Relaxed structures: P42/nmc ZrO2(100) on F-43m GaP(100)

3 cells of ZrO2(100) on 4 of GaP(100), with [001] along [001]; the film is strained by +4.5% and +0.8% in the plane and −1.0% along its normal. The learned potential PET-MAD placed the film on the substrate, for up to three pairs of terminations. DFT then relaxed up to 6 Å on each side of the interface, with the rest of the substrate held and the rest of the film rigid, and the same atoms of each slab alone.

The strained slab of P42/nmc ZrO2(100) alone (66 O and 33 Zr atoms), relaxed in r2SCAN+rVV10:
99
Lattice="3.8427 3.8427 0 -7.6854 7.6854 0 0 0 32" pbc="T T F"
O 0.165 5.124 7.013
O -2.396 7.686 7.013
O -4.958 10.247 7.013
O -1.91 3.049 7.077
O -4.471 5.61 7.077
O -7.033 8.172 7.077
Zr 2.252 4.647 7.369
Zr -0.31 7.209 7.369
Zr -2.872 9.771 7.369
Zr -0.9 4.059 8.543
Zr -3.462 6.62 8.543
Zr -6.023 9.182 8.543
O 1.232 3.629 8.813
O -1.329 6.191 8.813
O -3.891 8.753 8.813
O -0.633 1.764 8.873
O -3.195 4.326 8.873
O -5.756 6.887 8.873
O -1.222 3.736 10.62
O -3.784 6.297 10.62
O -6.346 8.859 10.62
Zr -1.195 1.205 10.796
Zr -3.757 3.767 10.796
O 0.714 5.675 10.793
Zr -6.319 6.329 10.796
O -1.847 8.237 10.793
O -4.409 10.799 10.793
O -0.409 1.99 12.442
O 1.511 3.91 12.441
Zr -0.483 4.478 12.442
O -2.97 4.551 12.442
O -1.051 6.472 12.441
Zr -3.045 7.04 12.442
O -5.532 7.113 12.442
O -3.613 9.034 12.441
Zr -5.607 9.602 12.442
Zr -1.137 1.258 14.223
O -1.208 3.741 14.221
Zr -3.699 3.82 14.223
O 0.712 5.666 14.22
O -3.77 6.303 14.221
Zr -6.26 6.381 14.223
O -1.85 8.228 14.22
O -6.332 8.865 14.221
O -4.412 10.789 14.22
O -0.409 1.99 16
O 1.511 3.91 16
Zr -0.483 4.478 16
O -2.97 4.551 16
O -1.051 6.472 16
Zr -3.045 7.04 16
O -5.532 7.113 16
O -3.613 9.034 16
Zr -5.607 9.602 16
Zr -1.137 1.258 17.781
O -1.208 3.741 17.779
Zr -3.699 3.82 17.781
O 0.712 5.666 17.778
O -3.77 6.303 17.779
Zr -6.26 6.381 17.781
O -1.85 8.228 17.778
O -6.332 8.865 17.779
O -4.412 10.789 17.778
O -0.409 1.99 19.559
O 1.511 3.91 19.558
Zr -0.483 4.478 19.559
O -2.97 4.551 19.559
O -1.051 6.472 19.558
Zr -3.045 7.04 19.559
O -5.532 7.113 19.559
O -3.613 9.034 19.558
Zr -5.607 9.602 19.559
Zr -1.198 1.208 21.201
Zr -3.76 3.77 21.201
O 0.71 5.674 21.207
Zr -6.322 6.332 21.201
O -1.851 8.236 21.207
O -4.413 10.797 21.207
O -1.218 3.733 21.38
O -3.78 6.295 21.38
O -6.342 8.856 21.38
O -0.647 1.747 23.124
O -3.209 4.309 23.124
O -5.771 6.87 23.124
O 1.216 3.609 23.21
O -1.346 6.171 23.21
O -3.908 8.733 23.21
Zr -0.896 4.058 23.467
Zr -3.458 6.62 23.467
Zr -6.019 9.182 23.467
Zr 2.254 4.65 24.64
Zr -0.307 7.212 24.64
Zr -2.869 9.774 24.64
O -1.897 3.058 24.943
O -4.459 5.62 24.943
O -7.021 8.182 24.943
O 0.184 5.137 24.998
O -2.377 7.699 24.998
O -4.939 10.261 24.998

The interface (28 Ga, 66 O, 28 P and 33 Zr atoms), relaxed in r2SCAN+rVV10:
155
Lattice="3.8427 3.8427 0 -7.6854 7.6854 0 0 0 51.84" pbc="T T F"
P -1.919 3.831 6.672
P -5.761 7.674 6.672
Ga -3.376 3.841 8.365
Ga -0.467 3.842 8.369
Ga -7.219 7.684 8.365
Ga -4.31 7.685 8.369
P 0.002 1.92 9.647
P -3.841 5.763 9.647
P 0 5.765 9.647
P -3.843 9.608 9.647
Ga 1.923 1.947 11.027
Ga 1.922 5.737 11.025
Ga -1.92 5.79 11.027
Ga -1.92 9.58 11.025
P -1.922 3.842 12.369
P 1.921 3.842 12.396
P -5.765 7.684 12.369
P -1.922 7.685 12.396
Ga 0 0 13.735
Ga -3.843 3.843 13.735
Ga 0 3.843 13.735
Ga -3.843 7.685 13.735
P 0 1.921 15.094
P -3.843 5.764 15.094
P 0 5.764 15.094
P -3.843 9.607 15.094
Ga -1.921 1.921 16.453
Ga 1.921 1.921 16.453
Ga -5.764 5.764 16.453
Ga -1.921 5.764 16.453
P -1.921 3.843 17.811
P 1.921 3.843 17.811
P -5.764 7.685 17.811
P -1.921 7.685 17.811
Ga 0 0 19.17
Ga -3.843 3.843 19.17
Ga 0 3.843 19.17
Ga -3.843 7.685 19.17
P 0.091 1.917 20.513
P -3.915 5.768 20.538
P -0.007 5.778 20.509
P -3.844 9.599 20.556
Ga -1.85 1.947 21.774
Ga -1.976 5.73 21.822
Ga -5.72 9.603 21.988
Ga -1.975 9.627 21.976
P -1.886 3.832 23.167
P 1.976 3.955 23.174
P -1.9 7.611 23.289
P -5.829 7.683 23.454
Ga 0.05 4.246 24.484
Ga -3.818 7.047 24.486
Ga 0.096 7.036 24.479
Ga -0.167 0.239 24.833
P 0.333 2.422 25.939
P -4.024 5.102 25.893
O -0.87 2.642 27.129
O -2.987 4.76 27.14
O -4.313 8.828 27.194
O -6.408 6.879 27.342
Zr 3.022 3.199 27.412
Zr 0.645 6.247 27.523
O -1.322 6.832 27.535
Zr -2.305 8.662 27.555
O 1.318 4.386 27.683
Zr -5.407 7.905 28.815
O 0.004 0.581 28.994
Zr 0.06 3.08 29.005
O -5.009 5.616 29.049
O 1.997 2.308 29.112
O -2.393 3.257 29.135
Zr -2.472 5.644 29.051
O -0.482 5.121 29.187
O -3.245 7.583 29.154
O -5.756 7.539 30.82
O -0.601 2.428 30.852
Zr 3.304 3.759 30.897
O 1.318 4.327 30.875
O -3.182 5.007 30.876
Zr 0.716 6.295 30.918
O -1.265 6.904 30.873
Zr -1.859 8.883 30.94
O -3.77 9.519 31.015
O 0.198 0.674 32.634
O 2.118 2.595 32.634
O -2.364 3.236 32.634
Zr 0.124 3.163 32.635
O -0.444 5.157 32.634
Zr -2.438 5.725 32.635
O -4.925 5.798 32.634
O -3.006 7.719 32.634
Zr -5 8.287 32.635
O -0.601 2.426 34.413
Zr 3.313 3.785 34.415
O 1.319 4.351 34.412
O -3.163 4.988 34.413
Zr 0.751 6.347 34.415
O -1.243 6.913 34.412
O -5.725 7.55 34.413
Zr -1.811 8.909 34.415
O -3.805 9.474 34.412
O 0.198 0.674 36.193
O 2.118 2.595 36.192
O -2.364 3.236 36.193
Zr 0.124 3.163 36.193
O -0.444 5.157 36.192
Zr -2.438 5.725 36.193
O -4.925 5.798 36.193
O -3.006 7.719 36.192
Zr -5 8.287 36.193
O -0.601 2.426 37.972
Zr 3.313 3.785 37.973
O 1.319 4.351 37.971
O -3.163 4.988 37.972
Zr 0.751 6.347 37.973
O -1.243 6.913 37.971
O -5.725 7.55 37.972
Zr -1.811 8.909 37.973
O -3.805 9.474 37.971
O 0.198 0.674 39.751
O 2.118 2.595 39.751
O -2.364 3.236 39.751
Zr 0.124 3.163 39.751
O -0.444 5.157 39.751
Zr -2.438 5.725 39.751
O -4.925 5.798 39.751
O -3.006 7.719 39.751
Zr -5 8.287 39.751
Zr 3.251 3.736 41.393
O 1.317 4.359 41.399
Zr 0.69 6.298 41.393
O -1.245 6.921 41.399
Zr -1.872 8.86 41.393
O -3.806 9.482 41.399
O -0.612 2.418 41.572
O -3.173 4.98 41.572
O -5.735 7.541 41.572
O -0.04 0.432 43.316
O -2.602 2.994 43.316
O -5.164 5.555 43.316
O 1.823 2.294 43.402
O -0.739 4.856 43.402
O -3.301 7.418 43.402
Zr -0.289 2.743 43.659
Zr -2.85 5.305 43.659
Zr -5.412 7.867 43.659
Zr 2.861 3.335 44.832
Zr 0.3 5.897 44.832
Zr -2.262 8.459 44.832
O -1.29 1.743 45.136
O -3.852 4.305 45.136
O -6.414 6.867 45.136
O 0.791 3.822 45.19
O -1.77 6.384 45.19
O -4.332 8.946 45.19
